Relaxed structures from a DFT study of Te on O's site at the inversion domain boundary of the type IDB* on (10-10) in ZnO (P63mc)

They can include metastable forms and reference structures, such as a clean host or a free molecule. Learned potentials proposed many of the starting structures, and made any amorphous part.

A guest at one site (O143TeZn144), relaxed in r2SCAN:
288
Lattice="9.7068 0 0 0 10.4233 0 0 0 33.7427" pbc="T T T"
O 6.471 3.168 0.846
Zn 6.471 5.14 0.836
O 3.237 8.376 0.834
O 6.471 8.375 0.812
O 9.705 8.376 0.834
Zn 6.471 10.349 0.769
Zn 0.011 10.354 0.828
Zn 3.225 10.354 0.828
O 0.008 3.166 0.857
O 3.228 3.166 0.857
Zn 0.003 5.141 0.851
Zn 3.233 5.141 0.851
O 4.869 0.57 1.696
O 8.074 0.57 1.696
Zn 4.862 7.732 1.74
Zn 8.08 7.732 1.74
O 1.618 0.551 1.77
Zn 1.618 2.525 1.799
Zn 4.852 2.545 1.782
Zn 8.091 2.545 1.782
O 1.618 5.767 1.785
O 4.858 5.759 1.778
O 8.084 5.759 1.778
Zn 1.618 7.745 1.756
Zn 4.907 10.343 3.529
Zn 8.035 10.343 3.529
Zn 1.618 5.093 3.644
Zn 4.869 5.119 3.647
Zn 8.073 5.119 3.647
O 1.618 8.387 3.619
O 4.874 8.37 3.602
O 8.068 8.37 3.602
O 1.618 3.12 3.677
O 4.852 3.147 3.656
O 8.09 3.147 3.656
Zn 1.618 10.37 3.656
O 6.471 0.548 4.549
O 3.311 0.561 4.465
O 9.632 0.561 4.465
O 3.237 5.738 4.547
O 9.705 5.738 4.547
Zn 3.242 7.697 4.476
Zn 9.7 7.697 4.476
Zn 3.24 2.541 4.641
Zn 6.471 2.53 4.589
Zn 9.703 2.541 4.641
O 6.471 5.761 4.6
Zn 6.471 7.733 4.565
Zn 3.621 10.19 6.215
Zn 9.321 10.19 6.215
O 3.323 8.232 6.358
O 9.619 8.232 6.358
O 6.471 8.399 6.426
Zn 6.471 10.377 6.434
O 6.471 3.172 6.453
O 3.252 3.29 6.469
O 9.691 3.29 6.469
Zn 6.471 5.142 6.485
Zn 3.261 5.274 6.464
Zn 9.681 5.274 6.464
O 4.934 0.589 7.396
O 8.008 0.589 7.396
Zn 4.836 2.614 7.381
Zn 8.106 2.614 7.381
O 1.618 5.795 7.406
O 4.883 5.761 7.437
O 8.059 5.761 7.437
Zn 4.895 7.77 7.396
Zn 8.047 7.77 7.396
Zn 1.618 7.871 7.358
Te 1.618 0.344 7.522
Zn 1.618 2.926 7.5
Zn 4.828 0.635 9.372
Zn 8.115 0.635 9.372
O 4.845 2.669 9.357
O 8.097 2.669 9.357
Zn 1.618 5.852 9.388
Zn 4.865 5.884 9.401
Zn 8.078 5.884 9.401
O 1.618 7.854 9.366
O 4.847 7.921 9.355
O 8.095 7.921 9.355
O 1.618 2.881 9.502
Zn 1.618 0.915 9.936
O 6.471 0.076 10.296
Zn 6.471 3.27 10.261
Zn 3.315 3.355 10.348
Zn 9.627 3.355 10.348
O 3.255 5.318 10.325
O 6.471 5.258 10.311
O 9.687 5.318 10.325
Zn 0.026 8.536 10.265
Zn 3.21 8.536 10.265
Zn 6.471 8.523 10.272
O 3.3 0.091 10.473
O 9.642 0.091 10.473
O 6.471 7.892 12.149
Zn 6.471 0.705 12.163
O 3.247 2.695 12.211
O 6.471 2.685 12.159
O 9.696 2.695 12.211
Zn 6.471 5.918 12.171
Zn 3.237 5.951 12.19
Zn 9.706 5.951 12.19
O -0.001 7.919 12.164
O 3.236 7.919 12.164
Zn 3.291 0.723 12.328
Zn 9.652 0.723 12.328
Zn 1.618 3.332 13.115
Zn 4.876 3.323 13.122
Zn 8.066 3.323 13.122
O 1.618 5.305 13.107
O 4.856 5.298 13.109
O 8.087 5.298 13.109
Zn 1.618 8.535 13.097
Zn 4.862 8.517 13.096
Zn 8.081 8.517 13.096
O 1.618 0.093 13.153
O 4.907 0.067 13.174
O 8.035 0.067 13.174
Zn 1.618 0.714 15.021
Zn 4.874 0.708 15.026
Zn 8.069 0.708 15.026
O 1.618 2.689 14.982
O 4.86 2.685 14.986
O 8.082 2.685 14.986
Zn 1.618 5.924 14.976
Zn 4.855 5.918 14.977
Zn 8.087 5.918 14.977
O 1.618 7.9 14.967
O 4.856 7.892 14.969
O 8.087 7.892 14.969
O 3.241 0.074 15.923
O 9.702 0.074 15.923
Zn 3.238 3.313 15.908
Zn 6.471 3.314 15.924
Zn 9.705 3.313 15.908
O 0 5.288 15.903
O 3.235 5.288 15.903
O 6.471 5.287 15.908
Zn 3.238 8.52 15.898
Zn 6.471 8.513 15.906
Zn 9.705 8.52 15.898
O 6.471 0.063 15.957
Zn 3.237 0.697 17.789
Zn 6.471 0.698 17.812
Zn 9.705 0.697 17.789
O -0.001 2.673 17.772
O 3.236 2.673 17.772
O 6.471 2.674 17.784
Zn 0 5.909 17.77
Zn 3.235 5.909 17.77
Zn 6.471 5.907 17.777
O 0 7.885 17.764
O 3.236 7.885 17.764
O 6.471 7.881 17.773
O 1.618 0.062 18.706
O 4.848 0.06 18.717
O 8.094 0.06 18.717
Zn 1.618 3.3 18.698
Zn 4.85 3.301 18.705
Zn 8.092 3.301 18.705
O 1.618 5.275 18.696
O 4.851 5.276 18.699
O 8.091 5.276 18.699
Zn 1.618 8.509 18.693
Zn 4.852 8.508 18.697
Zn 8.09 8.508 18.697
Zn 1.618 0.684 20.573
Zn 4.851 0.684 20.582
Zn 8.091 0.684 20.582
O 1.618 2.661 20.562
O 4.853 2.661 20.567
O 8.09 2.661 20.567
Zn 1.618 5.895 20.565
Zn 4.853 5.895 20.569
Zn 8.09 5.895 20.569
O 1.618 7.871 20.557
O 4.853 7.871 20.561
O 8.089 7.871 20.561
O 0.003 0.05 21.496
O 3.233 0.05 21.496
O 6.471 0.05 21.497
Zn 0.002 3.292 21.486
Zn 3.234 3.292 21.486
Zn 6.471 3.291 21.486
O 0.001 5.263 21.49
O 3.235 5.263 21.49
O 6.471 5.263 21.491
Zn 0.001 8.501 21.481
Zn 3.235 8.501 21.481
Zn 6.471 8.501 21.481
O 0 2.642 23.35
O 3.235 2.642 23.35
O 0 7.852 23.345
O 3.236 7.852 23.345
O 6.471 7.852 23.346
Zn 0 0.664 23.371
Zn 3.235 0.664 23.371
Zn 6.471 0.664 23.372
O 6.471 2.642 23.35
Zn 0 5.874 23.368
Zn 3.236 5.874 23.368
Zn 6.471 5.874 23.369
O 1.618 0.053 24.27
O 4.853 0.054 24.271
O 8.089 0.054 24.271
Zn 1.618 3.239 24.256
Zn 4.853 3.239 24.257
Zn 8.089 3.239 24.257
O 1.618 5.267 24.272
O 4.853 5.267 24.273
O 8.089 5.267 24.273
Zn 1.618 8.45 24.25
Zn 4.853 8.45 24.251
Zn 8.089 8.45 24.251
Zn 1.618 0.003 26.233
Zn 4.854 0.003 26.235
Zn 8.089 0.003 26.236
O 1.618 3.189 26.221
O 4.854 3.188 26.222
O 8.089 3.188 26.222
Zn 1.618 5.215 26.238
Zn 4.853 5.215 26.239
Zn 8.089 5.215 26.239
O 1.618 8.398 26.216
O 4.853 8.398 26.217
O 8.089 8.398 26.217
O 0.001 0.602 27.136
O 3.235 0.602 27.136
O 6.471 0.602 27.139
Zn 0 2.58 27.125
Zn 3.235 2.58 27.125
Zn 6.471 2.58 27.126
O 0 5.812 27.145
O 3.235 5.812 27.145
O 6.471 5.812 27.146
Zn 0 7.789 27.118
Zn 3.235 7.789 27.118
Zn 6.471 7.79 27.119
O 0.001 3.191 29.002
O 3.234 3.191 29.002
O 6.471 3.191 29.005
Zn 0.001 5.163 29.009
Zn 3.234 5.163 29.009
Zn 6.471 5.163 29.01
O 0.002 8.402 28.995
O 3.233 8.402 28.995
O 6.471 8.403 28.996
Zn 0.003 10.375 28.998
Zn 3.233 10.375 28.998
Zn 6.471 10.376 29.003
O 1.618 0.583 29.92
O 4.85 0.584 29.913
O 8.093 0.584 29.913
Zn 1.618 2.56 29.929
Zn 4.852 2.56 29.927
Zn 8.09 2.56 29.927
O 1.618 5.792 29.934
O 4.852 5.793 29.93
O 8.09 5.793 29.93
Zn 1.618 7.768 29.918
Zn 4.851 7.769 29.913
Zn 8.091 7.769 29.913
O 1.618 3.179 31.798
O 4.849 3.179 31.797
O 8.094 3.179 31.797
Zn 1.618 5.153 31.798
Zn 4.849 5.153 31.793
Zn 8.093 5.153 31.793
O 1.618 8.389 31.787
O 4.849 8.39 31.781
O 8.093 8.39 31.781
Zn 1.618 10.366 31.781
Zn 4.842 10.367 31.773
Zn 8.1 10.367 31.773
O 0.004 0.57 32.708
O 3.232 0.57 32.708
O 6.471 0.577 32.667
Zn 0.002 2.547 32.73
Zn 3.233 2.547 32.73
Zn 6.471 2.551 32.719
O 0 5.779 32.729
O 3.235 5.779 32.729
O 6.471 5.777 32.716
Zn 0 7.755 32.71
Zn 3.235 7.755 32.71
Zn 6.471 7.751 32.689

A guest at one site (O143TeZn144), relaxed in r2SCAN:
288
Lattice="9.7068 0 0 0 10.4233 0 0 0 33.7427" pbc="T T T"
O 0.001 3.193 0.822
O 3.24 3.192 0.847
O 6.489 3.196 0.811
Zn 0 5.167 0.827
Zn 3.238 5.171 0.846
Zn 6.484 5.166 0.818
O 3.236 8.41 0.836
O 6.472 8.397 0.824
O 9.697 8.401 0.84
Zn 0.004 10.377 0.824
Zn 3.232 10.386 0.823
Zn 6.483 10.369 0.763
O 4.882 0.581 1.693
O 8.075 0.594 1.706
Zn 1.609 2.537 1.744
Zn 4.879 2.554 1.739
O 1.611 5.818 1.745
O 4.872 5.808 1.74
O 1.616 0.567 1.759
Zn 8.095 2.571 1.764
O 8.093 5.781 1.777
Zn 1.617 7.795 1.765
Zn 4.853 7.778 1.755
Zn 8.08 7.754 1.755
Zn 4.894 10.36 3.54
Zn 8.03 10.368 3.54
O 1.557 3.189 3.596
O 4.947 3.213 3.586
O 8.1 3.162 3.636
Zn 8.087 5.131 3.641
Zn 1.577 5.161 3.595
Zn 4.924 5.185 3.602
O 1.62 8.413 3.645
O 4.827 8.39 3.639
O 8.059 8.393 3.62
Zn 1.644 10.402 3.658
O 3.315 0.761 4.337
Zn 3.247 2.823 4.445
O 9.644 0.555 4.462
O 3.246 5.66 4.475
Zn 3.216 7.69 4.534
Zn 9.692 7.725 4.505
O 6.46 0.549 4.579
Zn 0.002 2.534 4.611
Zn 6.494 2.537 4.594
O 6.498 5.814 4.59
O 9.702 5.76 4.578
Zn 6.455 7.783 4.578
Zn 3.707 0.874 6.183
Zn 9.397 10.218 6.23
O 3.347 3.135 6.409
O 0.01 3.183 6.448
O 6.58 3.22 6.429
O 9.581 8.22 6.391
Zn 6.542 5.19 6.457
Zn 9.673 5.194 6.465
Zn 3.258 5.419 6.451
O 3.172 7.589 6.458
O 6.393 8.379 6.469
Zn 6.472 10.351 6.472
O 8.059 0.519 7.413
Zn 8.147 2.547 7.386
Zn 4.82 7.72 7.409
Zn 8.005 7.781 7.418
Zn 1.564 7.965 7.426
Te 1.785 0.167 7.49
O 5.093 0.815 7.453
Zn 4.983 2.952 7.508
Zn 1.681 3.143 7.525
O 1.617 5.259 7.528
O 4.936 5.573 7.491
O 8.104 5.775 7.454
Zn 8.106 0.594 9.389
Zn 4.83 0.708 9.388
O 8.099 2.628 9.366
O 4.856 2.742 9.438
Zn 1.615 5.777 9.412
Zn 4.873 5.832 9.433
Zn 8.091 5.873 9.417
O 1.584 7.759 9.388
O 4.828 7.871 9.358
O 8.07 7.911 9.377
O 1.629 2.806 9.497
Zn 1.623 0.867 9.87
O 6.455 0.063 10.307
Zn 6.518 3.273 10.32
Zn 9.64 3.311 10.346
O 6.498 5.254 10.347
Zn 0.004 8.488 10.294
Zn 3.195 8.504 10.261
Zn 6.435 8.509 10.281
Zn 3.282 3.346 10.403
O 3.257 5.302 10.371
O 9.676 5.271 10.361
O 9.663 0.048 10.452
O 3.314 0.065 10.461
Zn 6.468 0.683 12.178
O 3.243 2.666 12.247
O 6.479 2.662 12.197
O 9.699 2.668 12.217
Zn 3.235 5.942 12.223
Zn 6.475 5.91 12.202
Zn 9.703 5.919 12.214
O 3.226 7.91 12.168
O 6.46 7.883 12.162
O 9.698 7.889 12.186
Zn 3.283 0.692 12.319
Zn 9.661 0.696 12.31
Zn 1.611 3.309 13.137
Zn 4.876 3.307 13.14
Zn 8.08 3.304 13.143
O 1.617 5.283 13.131
O 4.857 5.282 13.131
O 8.086 5.277 13.138
Zn 1.61 8.516 13.111
Zn 4.85 8.504 13.108
Zn 8.072 8.5 13.109
O 1.615 0.071 13.158
O 4.9 0.052 13.183
O 8.045 0.05 13.172
Zn 1.616 0.698 15.024
Zn 4.87 0.696 15.032
Zn 8.072 0.691 15.026
O 1.615 2.672 15.002
O 4.86 2.672 15.005
O 8.086 2.667 15.005
Zn 1.616 5.909 14.997
Zn 4.855 5.904 14.997
Zn 8.087 5.906 15
O 1.615 7.884 14.981
O 4.851 7.878 14.98
O 8.083 7.879 14.983
O 3.238 0.061 15.931
O 9.701 0.06 15.931
Zn 3.236 3.3 15.921
Zn 6.473 3.301 15.935
Zn 9.705 3.3 15.927
O -0.001 5.274 15.921
O 3.234 5.275 15.919
O 6.47 5.274 15.926
Zn 3.235 8.509 15.909
Zn 6.466 8.503 15.915
Zn 9.702 8.508 15.908
O 6.471 0.053 15.96
Zn 3.236 0.689 17.795
Zn 6.471 0.689 17.814
Zn 9.705 0.687 17.794
O -0.001 2.663 17.789
O 3.236 2.664 17.785
O 6.471 2.664 17.796
Zn 0 5.902 17.786
Zn 3.235 5.901 17.783
Zn 6.47 5.9 17.79
O 3.235 7.876 17.775
O 6.469 7.874 17.782
O 9.705 7.876 17.775
O 1.617 0.055 18.713
O 4.849 0.054 18.721
O 8.093 0.054 18.722
Zn 1.618 3.294 18.709
Zn 4.85 3.295 18.712
Zn 8.091 3.295 18.715
O 1.618 5.269 18.708
O 4.851 5.269 18.71
O 8.09 5.269 18.711
Zn 1.617 8.504 18.701
Zn 4.851 8.503 18.705
Zn 8.088 8.503 18.704
Zn 1.618 0.682 20.578
Zn 4.852 0.683 20.585
Zn 8.091 0.682 20.585
O 1.618 2.658 20.572
O 4.853 2.658 20.575
O 8.09 2.658 20.577
Zn 1.618 5.894 20.574
Zn 4.853 5.894 20.576
Zn 8.089 5.894 20.577
O 1.617 7.869 20.566
O 4.853 7.869 20.569
O 8.089 7.869 20.569
O 0.002 0.049 21.5
O 3.233 0.049 21.5
O 6.471 0.05 21.5
Zn 0.002 3.292 21.491
Zn 3.235 3.292 21.49
Zn 6.471 3.292 21.491
O 0.001 5.263 21.496
O 3.235 5.263 21.496
O 6.471 5.263 21.497
Zn 0.001 8.502 21.486
Zn 3.235 8.502 21.486
Zn 6.471 8.502 21.487
Zn 0.001 0.668 23.373
Zn 3.236 0.668 23.373
Zn 6.472 0.668 23.374
O 0.001 2.645 23.355
O 3.236 2.645 23.354
O 6.472 2.645 23.355
Zn 0.001 5.879 23.371
Zn 3.236 5.88 23.371
Zn 6.472 5.88 23.372
O 0 7.856 23.352
O 3.236 7.856 23.351
O 6.472 7.857 23.352
O 1.619 0.058 24.271
O 4.853 0.059 24.272
O 8.09 0.059 24.272
Zn 1.619 3.246 24.256
Zn 4.854 3.245 24.257
Zn 8.09 3.245 24.257
O 1.619 5.272 24.272
O 4.854 5.272 24.272
O 8.09 5.272 24.273
Zn 1.618 8.455 24.254
Zn 4.854 8.456 24.255
Zn 8.09 8.456 24.255
Zn 1.62 0.013 26.233
Zn 4.854 0.013 26.235
Zn 8.09 0.013 26.236
O 1.621 3.2 26.22
O 4.854 3.2 26.221
O 8.091 3.199 26.222
Zn 1.62 5.226 26.236
Zn 4.854 5.226 26.237
Zn 8.09 5.226 26.237
O 1.62 8.409 26.219
O 4.854 8.41 26.221
O 8.09 8.41 26.221
O 0.003 0.614 27.134
O 3.236 0.614 27.136
O 6.472 0.614 27.136
Zn 0.003 2.591 27.12
Zn 3.237 2.591 27.122
Zn 6.472 2.591 27.12
O 0.002 5.825 27.139
O 3.237 5.825 27.142
O 6.472 5.825 27.14
Zn 0.002 7.802 27.121
Zn 3.237 7.802 27.122
Zn 6.472 7.802 27.121
O 0.007 3.208 28.994
O 3.237 3.208 28.997
O 6.471 3.208 28.996
Zn 0.005 5.179 29.003
Zn 3.237 5.179 29.006
Zn 6.471 5.179 29.004
O 0.004 8.418 28.996
O 3.235 8.418 28.998
O 6.472 8.419 28.998
Zn 0.007 10.389 28.996
Zn 3.235 10.39 28.998
Zn 6.472 10.39 29
O 1.62 0.6 29.919
O 4.852 0.601 29.911
O 8.095 0.6 29.906
Zn 1.621 2.576 29.92
Zn 4.854 2.577 29.918
Zn 8.093 2.575 29.907
O 1.62 5.811 29.927
O 4.855 5.812 29.924
O 8.092 5.812 29.916
Zn 1.62 7.786 29.922
Zn 4.854 7.787 29.917
Zn 8.092 7.787 29.914
O 1.623 3.201 31.787
O 4.853 3.202 31.784
O 8.097 3.201 31.772
Zn 1.621 5.176 31.791
Zn 4.853 5.176 31.788
Zn 8.096 5.174 31.776
O 1.619 8.411 31.79
O 4.85 8.411 31.785
O 8.093 8.41 31.782
Zn 1.622 10.386 31.78
Zn 4.845 10.387 31.771
Zn 8.103 10.384 31.764
O 0.004 0.59 32.703
O 3.236 0.598 32.703
O 6.476 0.596 32.662
Zn 0.001 2.565 32.703
Zn 3.239 2.574 32.717
Zn 6.48 2.57 32.693
O -0.001 5.805 32.71
O 3.238 5.801 32.72
O 6.479 5.803 32.701
Zn 0.001 7.78 32.713
Zn 3.236 7.776 32.715
Zn 6.472 7.776 32.698

A guest at one site (O143TeZn144), relaxed in r2SCAN:
288
Lattice="9.7068 0 0 0 10.4233 0 0 0 33.7427" pbc="T T T"
O 0 3.236 0.809
O 3.276 3.245 0.797
O 6.432 3.245 0.797
Zn 0 5.217 0.848
O 3.244 8.446 0.844
O 6.463 8.446 0.844
Zn 0 10.418 0.849
Zn 3.249 10.419 0.838
Zn 6.459 10.419 0.838
Zn 3.247 5.22 0.851
Zn 6.46 5.22 0.851
O 0 8.443 0.858
Zn 1.654 2.614 1.672
Zn 8.053 2.613 1.671
O 1.626 0.637 1.758
O 4.854 0.629 1.792
O 8.081 0.637 1.758
Zn 4.854 2.611 1.788
O 1.623 5.838 1.77
O 4.854 5.847 1.801
O 8.084 5.838 1.77
Zn 1.627 7.809 1.773
Zn 4.854 7.824 1.796
Zn 8.08 7.809 1.773
O 1.666 3.244 3.527
O 8.041 3.243 3.527
Zn 1.682 0.01 3.622
Zn 8.025 0.01 3.622
O 4.854 3.238 3.65
O 1.676 8.472 3.627
O 8.031 8.472 3.627
Zn 4.854 0.009 3.662
Zn 1.591 5.229 3.657
Zn 4.854 5.213 3.672
Zn 8.116 5.229 3.657
O 4.854 8.454 3.661
Zn 0 2.466 4.21
O 0 0.518 4.531
O 0 6.036 4.484
Zn 0 8.012 4.519
O 3.246 0.667 4.607
O 6.461 0.667 4.607
Zn 3.223 2.651 4.59
Zn 6.484 2.651 4.591
O 3.224 5.817 4.603
O 6.483 5.817 4.603
Zn 3.245 7.79 4.597
Zn 6.463 7.79 4.597
O 3.294 8.472 6.444
O 6.413 8.472 6.444
Zn 3.304 0.005 6.454
Zn 6.403 0.005 6.454
Zn 0 0.094 6.483
O 3.309 3.247 6.477
O 6.398 3.247 6.477
Te 0 3.382 6.529
Zn 3.197 5.233 6.502
Zn 6.51 5.233 6.502
Zn 0 5.899 6.452
O 0 8.481 6.465
O 4.854 0.652 7.449
O 4.853 5.78 7.41
O 1.696 6.078 7.402
O 8.011 6.078 7.402
Zn 4.853 7.794 7.396
O 1.678 0.405 7.501
O 8.029 0.405 7.501
Zn 4.853 2.684 7.466
Zn 1.674 8.099 7.463
Zn 8.033 8.1 7.463
Zn 1.972 2.411 7.612
Zn 7.735 2.41 7.611
Zn 1.616 5.91 9.348
Zn 8.091 5.91 9.348
Zn 4.854 0.646 9.418
O 4.854 2.682 9.426
Zn 4.854 5.809 9.376
O 4.853 7.839 9.37
O 1.624 7.951 9.427
O 8.083 7.951 9.427
Zn 1.628 0.496 9.489
Zn 8.079 0.496 9.489
O 1.689 2.522 9.532
O 8.018 2.522 9.532
Zn 0 3.226 10.241
O 0 5.227 10.241
O 3.213 5.252 10.293
O 6.494 5.252 10.293
Zn 3.278 8.452 10.334
Zn 6.429 8.452 10.334
O 3.285 0.001 10.368
O 6.422 0.001 10.368
Zn 3.253 3.278 10.391
Zn 6.454 3.278 10.391
Zn 0 8.448 10.369
O 0 10.419 10.391
Zn 0 5.829 12.14
Zn 0 0.693 12.23
Zn 3.246 0.662 12.222
Zn 6.461 0.662 12.222
O 3.251 2.634 12.244
O 6.456 2.634 12.243
O 0 2.661 12.166
Zn 3.233 5.87 12.178
Zn 6.474 5.87 12.178
O 0 7.805 12.217
O 3.241 7.839 12.204
O 6.466 7.84 12.204
O 1.618 0.026 13.128
O 8.089 0.026 13.128
Zn 1.608 3.261 13.119
Zn 8.099 3.261 13.119
O 1.615 5.237 13.097
O 4.854 5.247 13.105
O 8.092 5.237 13.097
Zn 1.617 8.471 13.119
Zn 4.854 8.473 13.136
Zn 8.09 8.471 13.119
O 4.854 0.022 13.153
Zn 4.854 3.273 13.171
Zn 1.619 0.658 14.994
Zn 4.854 0.66 15.011
Zn 8.088 0.658 14.994
O 1.614 2.634 14.986
O 4.854 2.635 15.024
O 8.093 2.634 14.986
Zn 1.614 5.871 14.964
Zn 4.854 5.871 14.979
Zn 8.093 5.871 14.964
O 1.619 7.846 14.986
O 4.854 7.844 14.998
O 8.088 7.846 14.986
O 0 0.028 15.916
O 3.232 0.028 15.924
O 6.475 0.028 15.925
Zn 0 3.268 15.915
Zn 3.225 3.269 15.922
Zn 6.483 3.269 15.922
O 0 5.244 15.9
O 3.231 5.244 15.9
O 6.476 5.244 15.9
Zn 0 8.476 15.91
Zn 3.233 8.476 15.916
Zn 6.474 8.476 15.916
Zn 0 0.662 17.78
Zn 3.234 0.663 17.787
Zn 6.473 0.664 17.787
O 0 2.639 17.778
O 3.232 2.639 17.784
O 6.475 2.639 17.784
Zn 0 5.875 17.766
Zn 3.234 5.874 17.768
Zn 6.473 5.874 17.768
O 0 7.85 17.776
O 3.235 7.849 17.781
O 6.472 7.849 17.781
O 1.616 0.033 18.708
O 4.854 0.034 18.708
O 8.091 0.033 18.708
Zn 1.615 3.272 18.706
Zn 4.854 3.271 18.701
Zn 8.092 3.272 18.706
O 1.617 5.247 18.697
O 4.854 5.247 18.695
O 8.09 5.247 18.697
Zn 1.616 8.481 18.702
Zn 4.854 8.481 18.702
Zn 8.091 8.481 18.702
Zn 1.617 0.666 20.573
Zn 4.854 0.667 20.573
Zn 8.09 0.666 20.573
O 1.617 2.642 20.569
O 4.854 2.643 20.567
O 8.09 2.642 20.569
Zn 1.618 5.878 20.564
Zn 4.854 5.878 20.562
Zn 8.089 5.878 20.564
O 1.618 7.854 20.568
O 4.854 7.854 20.568
O 8.089 7.854 20.568
O 0 0.038 21.496
O 3.236 0.038 21.495
O 6.471 0.038 21.495
Zn 0 3.28 21.486
Zn 3.236 3.279 21.484
Zn 6.471 3.279 21.484
O 0 5.251 21.489
O 3.236 5.251 21.488
O 6.471 5.251 21.488
Zn 0 8.49 21.487
Zn 3.236 8.49 21.486
Zn 6.471 8.49 21.486
Zn 0 0.662 23.369
Zn 3.236 0.662 23.369
Zn 6.471 0.662 23.369
O 0 2.64 23.352
O 3.236 2.64 23.351
O 6.471 2.64 23.351
Zn 0 5.875 23.364
Zn 3.236 5.875 23.363
Zn 6.471 5.875 23.363
O 0 7.852 23.354
O 3.236 7.853 23.353
O 6.471 7.853 23.353
O 1.618 0.057 24.272
O 4.854 0.057 24.272
O 8.089 0.057 24.272
Zn 1.618 3.244 24.253
Zn 4.854 3.244 24.252
Zn 8.089 3.244 24.253
O 1.618 5.271 24.268
O 4.854 5.271 24.267
O 8.089 5.271 24.268
Zn 1.618 8.453 24.259
Zn 4.854 8.453 24.259
Zn 8.089 8.453 24.259
Zn 1.617 0.019 26.237
Zn 4.854 0.019 26.237
Zn 8.091 0.019 26.237
O 1.616 3.205 26.217
O 4.854 3.205 26.217
O 8.091 3.205 26.217
Zn 1.617 5.233 26.234
Zn 4.854 5.233 26.234
Zn 8.09 5.233 26.234
O 1.617 8.416 26.224
O 4.854 8.416 26.225
O 8.09 8.416 26.224
O 0 0.622 27.143
O 3.235 0.622 27.139
O 6.472 0.622 27.139
Zn 0 2.6 27.122
Zn 3.234 2.6 27.116
Zn 6.473 2.6 27.116
O 0 5.834 27.142
O 3.235 5.834 27.138
O 6.472 5.834 27.138
Zn 0 7.811 27.131
Zn 3.235 7.811 27.128
Zn 6.472 7.811 27.128
O 0 3.225 28.995
O 3.232 3.226 28.987
O 6.475 3.226 28.987
Zn 0 5.198 29.011
Zn 3.234 5.198 29.007
Zn 6.473 5.198 29.007
O 0 8.435 29.005
O 3.233 8.435 29.002
O 6.474 8.435 29.002
Zn 0 10.407 29.011
Zn 3.233 10.407 29.006
Zn 6.474 10.407 29.006
O 1.618 0.62 29.929
O 4.854 0.619 29.92
O 8.089 0.62 29.929
Zn 1.619 2.597 29.915
Zn 4.854 2.595 29.897
Zn 8.088 2.597 29.915
O 1.619 5.832 29.93
O 4.854 5.834 29.922
O 8.089 5.832 29.93
Zn 1.618 7.808 29.932
Zn 4.854 7.809 29.923
Zn 8.09 7.808 29.932
O 1.621 3.231 31.779
O 4.854 3.236 31.753
O 8.086 3.231 31.779
Zn 1.62 5.207 31.799
Zn 4.854 5.21 31.79
Zn 8.087 5.207 31.799
O 1.617 8.44 31.799
O 4.854 8.44 31.788
O 8.09 8.44 31.799
Zn 1.619 10.415 31.796
Zn 4.854 10.413 31.784
Zn 8.089 10.415 31.796
O 0 0.622 32.722
O 3.24 0.625 32.716
O 6.467 0.625 32.716
Zn 0 2.598 32.69
Zn 3.25 2.601 32.686
Zn 6.457 2.601 32.686
O 0 5.839 32.721
O 3.239 5.839 32.722
O 6.468 5.839 32.722
Zn 0 7.815 32.731
Zn 3.239 7.814 32.723
Zn 6.468 7.814 32.723
